Relaxed point defects in Ca4Sr2Zn2As2Se5 (R-3m)

Each is one defect in a periodic cell, named by the atoms that it adds and removes. Nearby atoms may have rearranged, and its site needn't be the most stable one. Unless it was free, the lattice is the bulk crystal's, which may come from another functional.

One Se vacancy (As14Ca28Se34Sr14Zn14), relaxed in r2SCAN+rVV10:
104
Lattice="8.4263 7.2974 0 -18.9591 -3.6487 0 -4.2131 -2.4325 24.5086" pbc="T T T"
Ca -16.853 -2.432 1.691
Ca -12.64 -2.432 1.691
Ca -10.533 1.216 1.69
Ca -6.32 1.216 1.69
Ca -2.107 1.216 1.69
Ca -0.001 4.865 1.69
Ca 4.213 4.865 1.691
Se -14.747 -1.216 3.385
Se -10.534 -1.216 3.384
Se -6.321 -1.216 3.384
Se -8.427 2.433 3.384
Se -4.214 2.432 3.384
Se -0.001 2.433 3.384
Se 6.319 6.082 3.384
Ca -18.96 -3.648 5.084
Ca -12.641 0 5.084
Ca -8.428 0 5.084
Ca -4.214 0 5.084
Ca -6.321 3.649 5.084
Ca -2.108 3.649 5.084
Ca 2.105 3.649 5.084
Se -16.854 -2.432 6.769
Se -12.641 -2.432 6.77
Se -10.535 1.217 6.769
Se -6.321 1.216 6.769
Se -2.108 1.217 6.769
Se -0.002 4.865 6.769
Se 4.211 4.865 6.769
Sr -14.748 -1.216 8.645
Sr -10.535 -1.216 8.645
Sr -6.322 -1.216 8.645
Sr -8.428 2.432 8.646
Sr -4.215 2.432 8.645
Sr -0.001 2.433 8.646
Sr 6.317 6.082 8.646
As -18.962 -3.648 10.607
As -12.644 0.001 10.606
As -8.429 -0.002 10.609
As -4.219 0.001 10.609
As -6.323 3.648 10.606
As -2.109 3.65 10.606
As 2.105 3.651 10.609
Zn -16.855 -2.431 11.327
Zn -12.643 -2.432 11.327
Zn -10.536 1.214 11.327
Zn -6.326 1.217 11.335
Zn -2.112 1.217 11.326
Zn -0.003 4.862 11.335
Zn 4.211 4.867 11.335
Zn -18.955 -3.649 13.185
Zn -14.744 -3.65 13.186
Zn -12.634 0.002 13.186
Zn -8.423 -0.008 13.19
Zn -4.215 0.004 13.19
Zn -2.1 3.647 13.186
Zn 2.118 3.651 13.19
As -16.848 -2.432 13.906
As -12.636 -2.434 13.905
As -8.421 -2.446 13.919
As -10.528 1.215 13.905
As -6.329 1.22 13.919
As -2.105 1.215 13.905
As 4.227 4.872 13.919
Sr -21.034 -4.848 15.883
Sr -14.743 -1.215 15.861
Sr -10.529 -1.217 15.862
Sr -6.317 -1.217 15.865
Sr -8.453 2.45 15.883
Sr -4.213 2.431 15.862
Sr 0.001 2.397 15.883
Se -14.752 -3.648 17.736
Se -12.634 0.007 17.736
Se -8.427 0.008 17.737
Se -4.202 -0.003 17.737
Se -2.102 3.642 17.736
Se 2.102 3.64 17.737
Ca -16.864 -2.44 19.408
Ca -12.638 -2.432 19.419
Ca -8.427 -2.43 19.419
Ca -10.531 1.23 19.408
Ca -6.315 1.216 19.419
Ca -2.093 1.209 19.409
Ca 4.212 4.861 19.419
Se -21.059 -4.862 21.102
Se -14.753 -1.222 21.107
Se -10.533 -1.207 21.107
Se -6.319 -1.216 21.113
Se -8.431 2.436 21.102
Se -4.204 2.429 21.107
Se 0 2.426 21.103
Ca -18.959 -3.649 22.809
Ca -14.744 -3.65 22.805
Ca -12.641 -0.001 22.805
Ca -8.427 0.001 22.807
Ca -4.212 0.001 22.807
Ca 2.107 3.647 22.807
Ca -2.106 3.651 22.805
Se -16.852 -2.433 24.501
Se -12.639 -2.432 24.499
Se -8.427 -2.433 24.499
Se -10.534 1.216 24.5
Se -6.32 1.217 24.499
Se -2.106 1.217 24.5
Se 4.214 4.865 24.499
